Relaxed structures from a DFT study of these cases:
- a 2-atom Ti cluster on 4H-SiC(0001), with one H on each top Si atom
- a single Ti adatom on 4H-SiC(0001), with one H on each top Si atom
- a 3-atom Ti cluster on 4H-SiC(0001), with one H on each top Si atom

They can include metastable forms and reference structures, such as a clean host or a free molecule. Learned potentials proposed many of the starting structures, and made any amorphous part.

A slab (C48H24Si48Ti2), relaxed in PBEsol with the first 36 atoms held:
122
Lattice="10.6518 0 0 -5.3259 9.2248 0 0 0 29.3" pbc="T T F"
H 0 0 2
H 5.326 0 2
H 2.663 1.537 2
H 7.989 1.537 2
H 0 3.075 2
H 5.326 3.075 2
H -2.663 4.612 2
H 2.663 4.612 2
H 0 6.15 2
H 5.326 6.15 2
H -2.663 7.687 2
H 2.663 7.687 2
C 0 0 3.098
C 5.326 0 3.098
C 2.663 1.537 3.098
C 7.989 1.537 3.098
C 0 3.075 3.098
C 5.326 3.075 3.098
C -2.663 4.612 3.098
C 2.663 4.612 3.098
C 0 6.15 3.098
C 5.326 6.15 3.098
C -2.663 7.687 3.098
C 2.663 7.687 3.098
Si 3.551 0 3.729
Si 8.876 0 3.729
Si 0.888 1.537 3.729
Si 6.214 1.537 3.729
Si -1.775 3.075 3.729
Si 3.551 3.075 3.729
Si 0.888 4.612 3.729
Si 6.214 4.612 3.729
Si -1.775 6.15 3.729
Si 3.551 6.15 3.729
Si -4.438 7.687 3.729
Si 0.888 7.687 3.729
C 8.876 0.001 5.619
C 0.89 1.539 5.612
C 6.212 1.537 5.621
C 3.551 3.077 5.619
C 8.874 3.075 5.615
C 0.888 4.614 5.618
C 6.213 4.612 5.618
C -1.776 6.148 5.62
C 3.552 6.15 5.616
C -4.437 7.687 5.617
C 0.888 7.686 5.619
C -1.773 9.222 5.615
Si 0.003 0.002 6.241
Si 2.666 1.535 6.24
Si 7.988 1.539 6.247
Si -0.003 3.075 6.239
Si 2.664 4.616 6.249
Si 0 6.149 6.249
Si 5.326 6.149 6.249
Si -2.661 7.687 6.249
Si 2.664 7.685 6.248
Si 0 9.222 6.249
Si 5.325 3.077 6.253
Si 7.986 4.61 6.25
C 0.006 0.006 8.119
C 2.669 1.532 8.12
C 7.987 1.54 8.134
C -0.005 3.075 8.119
C 5.323 3.079 8.144
C 2.664 4.615 8.139
C 7.984 4.609 8.137
C 0.001 6.147 8.141
C 5.327 6.15 8.133
C -2.66 7.686 8.134
C 2.667 7.684 8.135
C 0.001 9.219 8.138
Si 1.771 3.063 8.742
Si 7.106 0 8.762
Si -0.886 1.537 8.76
Si 4.439 1.533 8.765
Si 7.098 3.074 8.779
Si -0.893 4.606 8.765
Si 4.44 4.623 8.791
Si -3.552 6.151 8.778
Si 1.777 6.15 8.772
Si -0.889 7.682 8.779
Si 4.454 7.693 8.759
Si -3.548 9.224 8.762
C 1.757 3.036 10.614
C 4.472 7.705 10.638
C -0.887 1.538 10.652
C 4.442 1.517 10.662
C 7.098 3.066 10.694
C -0.898 4.595 10.661
C 4.445 4.603 10.681
C -3.547 6.152 10.655
C 1.76 6.152 10.685
C -0.886 7.676 10.694
C -3.542 9.22 10.656
C 1.79 9.214 10.651
Si 5.313 3.064 11.243
Si 2.639 4.556 11.227
Si 2.721 7.68 11.233
Si 0.011 0.009 11.271
Si 2.661 1.531 11.273
Si 8 1.523 11.278
Si 0.004 3.065 11.274
Si 7.972 4.625 11.294
Si -0.013 6.123 11.252
Si -2.674 7.679 11.285
Si 0.022 9.211 11.286
Si 5.339 6.191 11.409
H 0.006 0.017 12.774
H 5.363 0.014 12.791
H 8.009 1.497 12.783
H 2.657 1.571 12.777
H 0.036 3.079 12.778
H 5.174 3.085 12.805
H -2.656 4.638 12.798
H 0.081 6.013 12.814
H -2.69 7.687 12.79
H 2.458 7.874 12.782
Ti 4.179 4.883 13.118
Ti 2.159 6.045 13.129
H 3.747 6.476 13.901
H 2.667 4.7 14.31

A slab (C48H24Si48Ti2), relaxed in rev-vdW-DF2 with the first 36 atoms held:
122
Lattice="10.6518 0 0 -5.3259 9.2248 0 0 0 29.3" pbc="T T F"
H 0 0 2
H 5.326 0 2
H 2.663 1.537 2
H 7.989 1.537 2
H 0 3.075 2
H 5.326 3.075 2
H -2.663 4.612 2
H 2.663 4.612 2
H 0 6.15 2
H 5.326 6.15 2
H -2.663 7.687 2
H 2.663 7.687 2
C 0 0 3.098
C 5.326 0 3.098
C 2.663 1.537 3.098
C 7.989 1.537 3.098
C 0 3.075 3.098
C 5.326 3.075 3.098
C -2.663 4.612 3.098
C 2.663 4.612 3.098
C 0 6.15 3.098
C 5.326 6.15 3.098
C -2.663 7.687 3.098
C 2.663 7.687 3.098
Si 3.551 0 3.729
Si 8.876 0 3.729
Si 0.888 1.537 3.729
Si 6.214 1.537 3.729
Si -1.775 3.075 3.729
Si 3.551 3.075 3.729
Si 0.888 4.612 3.729
Si 6.214 4.612 3.729
Si -1.775 6.15 3.729
Si 3.551 6.15 3.729
Si -4.438 7.687 3.729
Si 0.888 7.687 3.729
C 8.876 0 5.625
C 0.889 1.539 5.62
C 6.212 1.537 5.627
C 3.551 3.076 5.626
C 8.875 3.075 5.622
C 0.888 4.613 5.625
C 6.213 4.612 5.625
C -1.776 6.148 5.626
C 3.552 6.15 5.624
C -4.437 7.687 5.624
C 0.888 7.686 5.625
C -1.774 9.223 5.622
Si 0.003 0.002 6.255
Si 2.665 1.536 6.254
Si 7.988 1.539 6.259
Si -0.002 3.075 6.253
Si 5.326 3.077 6.264
Si 2.664 4.615 6.261
Si 7.986 4.611 6.262
Si 0 6.149 6.26
Si 5.326 6.149 6.262
Si -2.662 7.687 6.261
Si 2.665 7.685 6.26
Si 0 9.222 6.26
C 0.005 0.005 8.139
C 2.667 1.534 8.14
C -0.003 3.075 8.139
C 7.988 1.54 8.151
C 5.324 3.077 8.159
C 2.664 4.615 8.157
C 7.985 4.61 8.154
C -0.001 6.148 8.156
C 5.327 6.15 8.151
C -2.661 7.687 8.151
C 2.667 7.684 8.153
C 0.001 9.22 8.153
Si 1.777 -0.001 8.786
Si 7.105 0 8.784
Si -0.886 1.537 8.784
Si 4.438 1.533 8.785
Si 1.772 3.067 8.772
Si 7.099 3.075 8.797
Si -0.893 4.606 8.787
Si 4.441 4.622 8.809
Si 1.776 6.15 8.791
Si 7.099 6.152 8.803
Si -0.889 7.683 8.797
Si 4.452 7.692 8.786
C -0.888 1.539 10.682
C 4.44 1.518 10.687
C 1.762 3.046 10.654
C 7.099 3.068 10.717
C -0.896 4.597 10.688
C 4.445 4.6 10.701
C -3.546 6.153 10.687
C 1.76 6.153 10.711
C -0.885 7.679 10.717
C 4.466 7.703 10.672
C -3.545 9.22 10.686
C 1.787 9.218 10.679
Si 0.007 0.007 11.309
Si 2.66 1.532 11.307
Si 7.998 1.526 11.313
Si 0.004 3.066 11.308
Si 5.313 3.063 11.273
Si 2.649 4.57 11.287
Si 7.975 4.625 11.326
Si -0.014 6.126 11.283
Si -2.672 7.679 11.32
Si 2.712 7.682 11.268
Si 0.018 9.214 11.317
Si 5.336 6.183 11.452
H 0.003 0.018 12.809
H 5.354 0.014 12.819
H 8.002 1.505 12.815
H 2.663 1.558 12.808
H 0.022 3.078 12.81
H 5.2 3.074 12.826
H -2.648 4.629 12.827
H 0.063 6.046 12.835
H -2.677 7.688 12.822
H 2.471 7.878 12.807
Ti 4.184 4.904 13.228
Ti 2.189 6.045 13.253
H 3.783 6.51 14.025
H 2.696 4.724 14.476

A slab (C48H24Si48Ti3), relaxed in r2SCAN+rVV10 with the first 36 atoms held:
123
Lattice="10.6518 0 0 -5.3259 9.2248 0 0 0 29.3" pbc="T T F"
H 0 0 2
H 5.326 0 2
H 2.663 1.537 2
H 7.989 1.537 2
H 0 3.075 2
H 5.326 3.075 2
H -2.663 4.612 2
H 2.663 4.612 2
H 0 6.15 2
H 5.326 6.15 2
H -2.663 7.687 2
H 2.663 7.687 2
C 0 0 3.098
C 5.326 0 3.098
C 2.663 1.537 3.098
C 7.989 1.537 3.098
C 0 3.075 3.098
C 5.326 3.075 3.098
C -2.663 4.612 3.098
C 2.663 4.612 3.098
C 0 6.15 3.098
C 5.326 6.15 3.098
C -2.663 7.687 3.098
C 2.663 7.687 3.098
Si 3.551 0 3.729
Si 8.876 0 3.729
Si 0.888 1.537 3.729
Si 6.214 1.537 3.729
Si -1.775 3.075 3.729
Si 3.551 3.075 3.729
Si 0.888 4.612 3.729
Si 6.214 4.612 3.729
Si -1.775 6.15 3.729
Si 3.551 6.15 3.729
Si -4.438 7.687 3.729
Si 0.888 7.687 3.729
C 8.877 0 5.617
C 0.888 1.538 5.617
C 6.214 1.535 5.616
C -1.775 3.075 5.617
C 3.551 3.074 5.617
C 0.888 4.614 5.616
C 6.214 4.612 5.617
C 3.551 6.15 5.617
C -1.775 6.151 5.616
C -4.439 7.687 5.617
C 0.888 7.687 5.616
C -1.775 9.224 5.616
Si 0 0 6.243
Si 2.665 1.535 6.245
Si 7.989 1.537 6.245
Si 0.001 3.078 6.244
Si 5.327 3.071 6.244
Si -2.661 4.614 6.245
Si 2.663 4.612 6.245
Si 5.326 6.149 6.243
Si 0 6.152 6.249
Si -2.662 7.687 6.247
Si 2.662 7.687 6.247
Si 0 9.222 6.249
C -0.001 0.001 8.133
C 2.665 1.534 8.127
C 7.989 1.538 8.131
C 0.002 3.081 8.126
C 5.328 3.069 8.126
C -2.661 4.615 8.127
C 2.663 4.612 8.131
C 5.325 6.149 8.133
C -0.001 6.154 8.129
C -2.664 7.687 8.129
C 2.662 7.687 8.134
C -0.001 9.221 8.13
Si 1.781 -0.001 8.761
Si -0.884 1.547 8.751
Si 4.442 1.526 8.777
Si 1.776 3.07 8.756
Si 7.102 3.079 8.756
Si -0.884 4.623 8.777
Si 4.442 4.602 8.751
Si -3.545 6.15 8.761
Si 1.764 6.151 8.771
Si -0.888 7.687 8.788
Si 4.438 7.687 8.755
Si 1.764 9.223 8.771
C 7.101 0.012 10.646
C 1.775 6.137 10.646
C 1.778 0.007 10.66
C 4.436 1.531 10.661
C -0.874 1.555 10.656
C 1.777 3.073 10.651
C 7.103 3.076 10.652
C -0.89 4.618 10.661
C 4.452 4.594 10.656
C 7.104 6.142 10.66
C -0.902 7.687 10.665
C 4.481 7.687 10.662
Si 0.006 0.021 11.221
Si 7.998 1.536 11.199
Si 2.672 4.613 11.199
Si 5.332 6.129 11.222
Si 2.675 7.687 11.222
Si 2.675 1.542 11.273
Si 5.332 3.043 11.276
Si 0.006 3.106 11.276
Si -2.651 4.607 11.273
Si -2.658 7.687 11.278
Si -0.021 6.17 11.418
Si -0.021 9.204 11.418
H 7.916 1.559 12.745
H 2.59 4.59 12.745
H 2.654 1.549 12.766
H 0.014 3.077 12.769
H 5.34 3.072 12.769
H 7.979 4.601 12.766
H 5.382 6.193 12.771
H -2.706 7.687 12.771
H -5.27 9.182 12.771
Ti 1.858 6.395 13.132
Ti 1.858 8.979 13.131
Ti 4.134 7.687 13.217
H 1.008 7.687 14.139
H 3.399 6.329 14.239
H 3.399 9.045 14.239

A slab (C48H24Si48Ti3), relaxed in PBEsol with the first 36 atoms held:
123
Lattice="10.6518 0 0 -5.3259 9.2248 0 0 0 29.3" pbc="T T F"
H 0 0 2
H 5.326 0 2
H 2.663 1.537 2
H 7.989 1.537 2
H 0 3.075 2
H 5.326 3.075 2
H -2.663 4.612 2
H 2.663 4.612 2
H 0 6.15 2
H 5.326 6.15 2
H -2.663 7.687 2
H 2.663 7.687 2
C 0 0 3.098
C 5.326 0 3.098
C 2.663 1.537 3.098
C 7.989 1.537 3.098
C 0 3.075 3.098
C 5.326 3.075 3.098
C -2.663 4.612 3.098
C 2.663 4.612 3.098
C 0 6.15 3.098
C 5.326 6.15 3.098
C -2.663 7.687 3.098
C 2.663 7.687 3.098
Si 3.551 0 3.729
Si 8.876 0 3.729
Si 0.888 1.537 3.729
Si 6.214 1.537 3.729
Si -1.775 3.075 3.729
Si 3.551 3.075 3.729
Si 0.888 4.612 3.729
Si 6.214 4.612 3.729
Si -1.775 6.15 3.729
Si 3.551 6.15 3.729
Si -4.438 7.687 3.729
Si 0.888 7.687 3.729
C 8.877 0 5.618
C 0.888 1.538 5.617
C 6.214 1.535 5.617
C -1.775 3.075 5.618
C 3.551 3.075 5.618
C 0.888 4.614 5.617
C 6.214 4.611 5.617
C 3.551 6.15 5.618
C -1.775 6.151 5.617
C -4.439 7.687 5.618
C 0.889 7.687 5.617
C -1.775 9.224 5.617
Si 0 0 6.245
Si 2.664 1.535 6.247
Si 7.988 1.537 6.247
Si 0.002 3.078 6.245
Si 5.327 3.071 6.245
Si -2.662 4.614 6.247
Si 2.663 4.613 6.247
Si 5.326 6.149 6.245
Si 0 6.152 6.25
Si -2.663 7.687 6.249
Si 2.662 7.687 6.249
Si 0 9.222 6.25
C 0 0.001 8.135
C 2.665 1.534 8.131
C 7.989 1.537 8.136
C 0.003 3.082 8.129
C 5.329 3.067 8.129
C -2.661 4.615 8.131
C 2.663 4.613 8.136
C 5.326 6.148 8.136
C -0.001 6.154 8.131
C -2.665 7.687 8.132
C 2.661 7.687 8.138
C -0.001 9.22 8.131
Si 1.781 0 8.766
Si 7.089 -0.001 8.776
Si -0.883 1.548 8.754
Si 4.441 1.526 8.779
Si 1.777 3.071 8.761
Si 7.103 3.079 8.761
Si -0.884 4.623 8.779
Si 4.443 4.601 8.754
Si -3.545 6.15 8.766
Si 1.763 6.15 8.776
Si -0.889 7.687 8.79
Si 4.44 7.687 8.757
C 1.777 0.008 10.668
C 7.095 0.013 10.656
C 4.438 1.526 10.663
C -0.87 1.562 10.658
C 1.78 3.074 10.659
C 7.106 3.075 10.659
C -0.888 4.623 10.663
C 4.456 4.588 10.658
C 1.769 6.137 10.656
C 7.103 6.142 10.668
C -0.903 7.687 10.667
C 4.486 7.687 10.664
Si 0.002 0.025 11.228
Si 8.005 1.535 11.206
Si 2.679 4.615 11.206
Si 5.327 6.125 11.228
Si 2.679 7.687 11.192
Si 2.677 1.542 11.28
Si 5.335 3.037 11.283
Si 0.009 3.112 11.283
Si -2.649 4.608 11.28
Si -2.661 7.687 11.285
Si -0.028 6.173 11.422
Si -0.028 9.201 11.422
H 2.663 1.547 12.786
H 7.936 1.547 12.772
H 0.015 3.091 12.788
H 5.341 3.059 12.788
H 2.61 4.602 12.772
H 7.989 4.603 12.786
H 5.363 6.183 12.799
H -2.702 7.687 12.792
H -5.289 9.191 12.799
Ti 1.876 6.395 13.081
Ti 1.876 8.979 13.081
Ti 4.147 7.687 13.166
H 0.996 7.687 14.047
H 3.396 6.351 14.197
H 3.396 9.023 14.197

A slab (C48H24Si48Ti3), relaxed in rev-vdW-DF2 with the first 36 atoms held:
123
Lattice="10.6518 0 0 -5.3259 9.2248 0 0 0 29.3" pbc="T T F"
H 0 0 2
H 5.326 0 2
H 2.663 1.537 2
H 7.989 1.537 2
H 0 3.075 2
H 5.326 3.075 2
H -2.663 4.612 2
H 2.663 4.612 2
H 0 6.15 2
H 5.326 6.15 2
H -2.663 7.687 2
H 2.663 7.687 2
C 0 0 3.098
C 5.326 0 3.098
C 2.663 1.537 3.098
C 7.989 1.537 3.098
C 0 3.075 3.098
C 5.326 3.075 3.098
C -2.663 4.612 3.098
C 2.663 4.612 3.098
C 0 6.15 3.098
C 5.326 6.15 3.098
C -2.663 7.687 3.098
C 2.663 7.687 3.098
Si 3.551 0 3.729
Si 8.876 0 3.729
Si 0.888 1.537 3.729
Si 6.214 1.537 3.729
Si -1.775 3.075 3.729
Si 3.551 3.075 3.729
Si 0.888 4.612 3.729
Si 6.214 4.612 3.729
Si -1.775 6.15 3.729
Si 3.551 6.15 3.729
Si -4.438 7.687 3.729
Si 0.888 7.687 3.729
C 8.877 0 5.625
C 0.888 1.538 5.625
C 6.214 1.535 5.624
C -1.775 3.075 5.625
C 3.551 3.075 5.625
C 0.888 4.614 5.624
C 6.214 4.612 5.625
C -1.775 6.15 5.624
C 3.551 6.15 5.625
C -4.439 7.687 5.625
C 0.888 7.687 5.624
C -1.775 9.224 5.624
Si 0 0 6.256
Si 2.664 1.535 6.259
Si 7.988 1.537 6.259
Si 0.001 3.078 6.257
Si 5.327 3.071 6.257
Si -2.661 4.614 6.259
Si 2.663 4.612 6.259
Si 5.326 6.149 6.257
Si 0 6.152 6.262
Si -2.662 7.687 6.261
Si 2.662 7.687 6.261
Si 0 9.222 6.262
C 2.666 1.534 8.148
C 0.002 3.081 8.147
C 5.328 3.068 8.147
C -2.66 4.615 8.148
C -0.002 6.154 8.15
C -2.663 7.687 8.149
C -0.002 9.221 8.15
C 0 0.001 8.153
C 7.988 1.537 8.153
C 2.662 4.612 8.153
C 5.326 6.148 8.153
C 2.66 7.687 8.156
Si 1.782 -0.001 8.787
Si -0.884 1.547 8.776
Si 4.442 1.527 8.803
Si 1.776 3.07 8.782
Si 7.102 3.08 8.782
Si -0.884 4.622 8.803
Si 4.442 4.602 8.776
Si -3.544 6.15 8.787
Si 1.763 6.151 8.796
Si -0.888 7.687 8.814
Si 4.438 7.687 8.779
Si 1.763 9.223 8.796
C 1.781 0.007 10.693
C 7.096 0.012 10.68
C 4.438 1.529 10.694
C -0.872 1.557 10.688
C 1.778 3.073 10.685
C 7.104 3.076 10.685
C -0.888 4.62 10.694
C 4.454 4.593 10.688
C -3.545 6.143 10.694
C 1.771 6.138 10.68
C -0.898 7.687 10.697
C 4.483 7.687 10.694
Si 8 1.535 11.238
Si 2.674 4.615 11.238
Si 0.007 0.022 11.26
Si 2.677 1.543 11.314
Si 5.333 3.043 11.318
Si 0.007 3.107 11.317
Si -2.649 4.607 11.314
Si 5.333 6.128 11.26
Si -2.656 7.687 11.318
Si 2.676 7.687 11.255
Si -0.023 6.171 11.465
Si -0.024 9.204 11.465
H 2.656 1.549 12.817
H 7.924 1.561 12.794
H 0.015 3.08 12.82
H 5.341 3.07 12.82
H 2.598 4.589 12.794
H 7.982 4.6 12.817
H 5.382 6.184 12.82
H -2.701 7.687 12.822
H -5.27 9.19 12.82
Ti 1.864 6.396 13.176
Ti 1.865 8.979 13.176
Ti 4.141 7.687 13.262
H 0.998 7.687 14.177
H 3.387 6.356 14.313
H 3.387 9.018 14.313
